Relaxed surfaces of TbTeF (P213)

Miller indices refer to the conventional cell with roughly a = 6.4 Å. A slab's termination, or an adsorbate's site, needn't be the most stable one. Unless it was free, the lattice is the bulk crystal's, which may come from another functional.

A (110) slab (12 F, 12 Tb and 12 Te atoms), relaxed in r2SCAN:
36
Lattice="6.4667 0 0 0 9.1452 0 0 0 28.6336" pbc="T T F"
Te 5.541 7.174 7.691
Te 4.281 3.18 8.385
F 2.162 5.901 8.768
Tb 5.865 0.75 9.044
F 1.071 2.354 9.343
Tb 0.386 4.776 9.318
F 4.027 0.034 10.015
Tb 3.682 6.807 10.072
Tb 2.713 1.768 10.865
F 5.484 5.538 10.911
Te 1.062 8.3 10.961
Te 2.243 4.627 11.822
Te 5.551 2.292 12.187
F 2.318 1.409 13.182
Tb 6.007 5.296 13.221
Te 4.252 7.78 13.17
Tb 0.56 0.037 13.895
F 1.008 6.904 14.117
F 4.242 4.528 14.516
Tb 3.793 2.25 14.739
Tb 2.774 6.135 15.412
F 5.551 0.877 15.452
Te 1.019 3.651 15.464
Te 2.317 9.14 16.447
Te 5.477 6.805 16.812
Te 4.295 3.132 17.672
F 2.251 5.894 17.723
Tb 5.946 0.519 17.768
F 0.794 2.252 18.618
Tb 0.449 4.625 18.561
Tb 3.619 6.655 19.315
F 4.304 9.078 19.29
Tb 2.632 1.537 19.59
F 5.396 5.531 19.866
Te 1.048 8.252 20.248
Te 2.308 4.257 20.943

A (221) slab (20 F, 20 Tb and 20 Te atoms), relaxed in r2SCAN with the first 23 atoms held:
60
Lattice="9.1452 0 0 4.5726 13.7179 0 0 0 27.0175" pbc="T T F"
Tb 11.432 7.557 11.613
F 9.145 8.078 11.568
F 12.346 12.803 11.783
Tb 7.557 6.394 11.942
Tb 4.573 10.902 11.851
Te 6.859 2.435 12.001
F 6.859 11.279 12.214
Te 1.375 0.917 12.431
Te 4.573 5.638 12.641
F 3.658 8.993 12.861
Tb 3.875 2.583 13.02
Te 10.056 10.824 13.508
F 4.573 0.457 13.723
Tb 11.432 13.654 13.768
F 7.773 5.182 13.939
Tb 9.145 3.281 14.007
Tb 7.557 12.491 14.097
Te 6.859 8.532 14.157
F 2.286 3.658 14.37
Te 10.521 7.014 14.586
Te 4.573 11.735 14.797
F 8.231 1.372 15.016
Tb 3.875 8.68 15.175
Te 1.82 3.637 7.643
Te 5.853 2.56 8.039
Te 5.24 12.301 8.963
Tb 8.294 3.744 9.156
Tb 2.113 1.153 9.48
F 8.969 1.703 9.596
Tb 3.924 4.574 9.596
Tb 7.332 0.085 9.783
F 3.088 6.555 9.795
Te 11.358 10.007 9.825
F 7.12 5.377 10.025
Te 6.067 8.559 10.246
Te 9.018 13.158 10.301
F 3.563 2.764 10.786
Tb 8.492 10.213 10.909
Te 10.107 4.711 11.46
Te 5.595 3.258 15.684
Tb 6.937 6.104 15.821
Tb 3.021 4.84 16.1
F 7.85 11.229 16.094
F 4.57 6.606 16.204
Tb 9.099 9.272 16.223
Te 2.065 0.872 16.487
F 11.475 9.657 16.469
Te 10.273 13.253 16.607
F 8.102 7.481 17.04
Te 9.188 4.244 17.064
Tb 8.083 1.378 17.276
Tb 12.227 11.292 17.873
F 3.461 3.89 18.094
Tb 7.615 12.106 18.138
Tb 4.416 1.906 18.202
Te 5.556 9.755 18.24
F 13.045 13.278 18.45
F 6.547 1.993 18.774
Te 9.693 10.224 19.192
F 3.671 0.177 19.351

A (111) slab (12 F, 12 Tb and 12 Te atoms), relaxed in r2SCAN with the first 12 atoms held:
36
Lattice="9.1452 0 0 4.5726 7.92 0 0 0 25.459" pbc="T T F"
Te 10.056 2.114 11.424
Te 5.948 6.074 11.424
Te 11.432 7.652 11.424
Tb 7.557 3.557 12.444
Tb 11.432 4.766 12.444
Tb 8.447 7.517 12.444
F 9.145 5.28 12.542
Te 4.573 2.64 12.911
Tb 0 0 13.584
F 2.286 0.264 14.036
F 7.773 1.848 14.036
F 3.658 5.808 14.036
Te 6.206 0.874 7.502
Te 2.227 2.109 7.502
Te 5.286 4.937 7.502
Tb 8.554 2.255 8.765
Tb 12.06 6.28 8.765
Tb 6.822 7.305 8.765
F 0 0 8.951
Te 9.145 5.28 8.962
Tb 4.573 2.64 9.441
F 3.686 0.522 10.375
F 6.851 2.931 10.375
F 3.182 4.467 10.375
Te 10.47 3.302 15.205
Te 6.77 5.122 15.205
Te 10.196 7.416 15.205
Tb 3.036 0.785 16.063
Tb 6.948 2.237 16.063
Tb 3.734 4.899 16.063
F 4.573 2.64 16.65
Te 0 0 16.813
Tb 9.145 5.28 17.176
F 7.982 3.431 17.7
F 11.328 5.197 17.7
F 8.125 7.212 17.7

A (201) slab (16 F, 16 Tb and 16 Te atoms), relaxed in r2SCAN:
48
Lattice="6.4667 0 0 0 14.4599 0 0 0 27.5241" pbc="T T F"
Te 4.166 3.859 7.452
Te 5.535 13.476 8.504
Tb 6.333 5.559 8.651
F 1.001 3.557 8.813
Tb 5.862 1.878 8.937
F 5.531 7.415 9.261
Te 2.248 6.701 9.999
F 2.149 12.847 9.975
F 4.086 1.712 10.189
Tb 2.739 3.677 10.37
Te 4.308 10.366 10.395
Tb 0.42 11.974 10.957
Tb 3.72 13.967 10.983
Te 1.091 1.26 11.336
Tb 6.058 8.066 11.311
Te 5.54 4.657 11.409
F 1.108 9.799 11.485
F 5.555 13.254 12.186
F 2.328 4.164 12.661
F 4.283 7.647 12.725
Tb 2.854 9.51 13.013
Te 2.328 12.565 13.361
Te 4.302 1.526 13.609
Tb 3.77 5.636 13.73
Tb 0.537 3.04 13.794
Te 1.069 7.15 13.915
Te 5.561 10.571 14.163
Tb 6.087 13.626 14.511
F 1.049 1.029 14.799
F 5.561 4.512 14.863
F 2.322 9.882 15.338
F 4.342 13.337 16.04
Te 2.307 4.019 16.115
Tb 2.825 0.61 16.213
Te 4.325 7.416 16.188
Tb 0.487 9.169 16.542
Tb 3.654 11.162 16.567
Te 1.074 12.77 17.129
Tb 5.972 4.999 17.155
F 0.853 6.964 17.335
Te 5.481 1.975 17.525
F 5.382 10.289 17.549
F 2.298 1.261 18.263
Tb 2.628 6.798 18.587
F 4.234 5.119 18.711
Tb 3.1 3.117 18.873
Te 2.302 9.66 19.02
Te 0.932 4.817 20.072
